Relaxed structures: In0.875Ga0.125As/In0.8125Al0.1875As0.5625P0.4375 on InAs(001)

Each layer is strained to the substrate's lattice, and an alloy is one quasirandom cell.

Bulk In0.8125Al0.1875As0.5625P0.4375, strained in its (001) plane (3 Al, 9 As, 13 In and 7 P atoms), relaxed in r2SCAN+rVV10:
32
Lattice="8.6069 0 0 0 8.6069 0 0 0 11.4303" pbc="T T T"
In 4.318 0.037 0.705
Al 4.264 4.267 0.74
In 8.584 8.597 0.73
In 0.032 4.311 0.768
P 2.262 4.281 2.068
As 6.346 4.382 2.144
As 2.164 0.023 2.193
As 6.433 8.527 2.275
In 2.202 6.371 3.547
In 2.192 2.24 3.623
Al 6.413 6.412 3.587
In 6.424 2.195 3.661
As 8.524 6.43 4.914
P 0.017 2.175 4.993
As 4.395 6.337 5.038
P 4.295 2.268 5.11
In 0.034 0.031 6.404
In 4.276 0.027 6.396
Al 4.315 4.265 6.439
In 8.593 4.273 6.441
P 2.264 4.294 7.725
P 6.34 4.278 7.748
P 2.172 0.015 7.845
As 6.442 0.021 7.878
In 2.232 2.195 9.247
In 2.197 6.42 9.184
In 6.406 6.366 9.238
In 6.371 2.241 9.301
As 0.004 2.174 10.685
As 0.014 6.43 10.655
P 4.294 2.271 10.813
As 4.283 6.343 10.792

A superlattice of the two layers (5 Al, 38 As, 3 Ga, 40 In and 10 P atoms), relaxed in r2SCAN:
96
Lattice="8.6069 0 0 0 8.6069 0 0 0 35.076" pbc="T T T"
In 4.313 0.029 0.736
In 8.603 0.018 0.665
Ga 4.324 4.263 0.749
In 8.593 4.278 0.735
As 2.249 4.294 2.143
As 2.136 0.007 2.207
As 6.477 0.016 2.217
As 6.362 4.282 2.171
In 2.166 2.167 3.731
In 6.447 2.161 3.731
In 2.168 6.438 3.684
In 6.443 6.442 3.685
As 0.001 6.446 5.19
As 4.306 6.459 5.213
As 4.317 2.145 5.271
As 8.598 2.156 5.252
In 8.586 4.328 6.747
In 4.325 4.327 6.751
In 4.323 8.58 6.763
In 8.584 8.578 6.758
As 2.15 4.306 8.223
As 2.159 8.603 8.25
As 6.458 4.402 8.31
As 6.442 8.5 8.337
In 2.169 2.165 9.744
In 6.442 2.162 9.74
In 2.165 6.441 9.748
Ga 6.438 6.434 9.748
As 8.505 6.467 11.135
As 0 2.136 11.222
As 4.399 6.363 11.203
As 4.308 2.244 11.285
Ga 4.324 4.32 12.652
In 8.59 4.325 12.664
In 4.328 8.587 12.676
In 8.58 8.583 12.72
As 2.257 4.323 14.052
As 6.351 4.309 14.085
As 2.173 8.597 14.185
As 6.43 8.605 14.244
In 2.198 2.196 15.647
In 6.41 2.208 15.674
In 2.2 6.419 15.657
In 6.404 6.403 15.685
As 0 2.17 17.126
As 0.008 6.438 17.117
As 4.304 2.272 17.259
As 4.291 6.343 17.258
In 4.317 0.001 18.637
In 8.584 8.6 18.63
In 0.024 4.311 18.651
Al 4.27 4.313 18.678
P 2.25 4.292 19.977
As 2.155 0.023 20.111
As 6.358 4.393 20.068
As 6.442 8.525 20.195
In 2.191 2.247 21.534
In 2.192 6.375 21.472
Al 6.422 6.417 21.517
In 6.425 2.198 21.576
P 0.018 2.178 22.914
As 8.523 6.433 22.85
P 4.294 2.273 23.026
As 4.393 6.339 22.956
In 0.034 0.037 24.332
In 4.277 0.031 24.317
Al 4.314 4.265 24.362
In 8.593 4.272 24.367
P 2.265 4.294 25.652
P 6.338 4.279 25.675
P 2.173 0.017 25.77
As 6.44 0.023 25.805
In 2.199 6.422 27.112
In 2.23 2.195 27.177
In 6.372 2.243 27.232
In 6.404 6.366 27.168
As 0.004 2.172 28.62
As 0.015 6.429 28.587
P 4.293 2.271 28.741
As 4.281 6.343 28.723
In 4.317 0.039 30.067
In 0.038 4.311 30.133
Al 4.258 4.264 30.099
In 8.581 8.592 30.098
P 2.268 4.278 31.442
As 6.341 4.381 31.498
As 2.166 0.025 31.559
As 6.426 8.526 31.642
In 2.212 6.375 32.915
Al 6.409 6.403 32.945
In 2.197 2.236 33.001
In 6.422 2.202 33.022
As 8.519 6.418 34.258
P 0.011 2.18 34.357
As 4.402 6.344 34.419
P 4.303 2.261 34.492
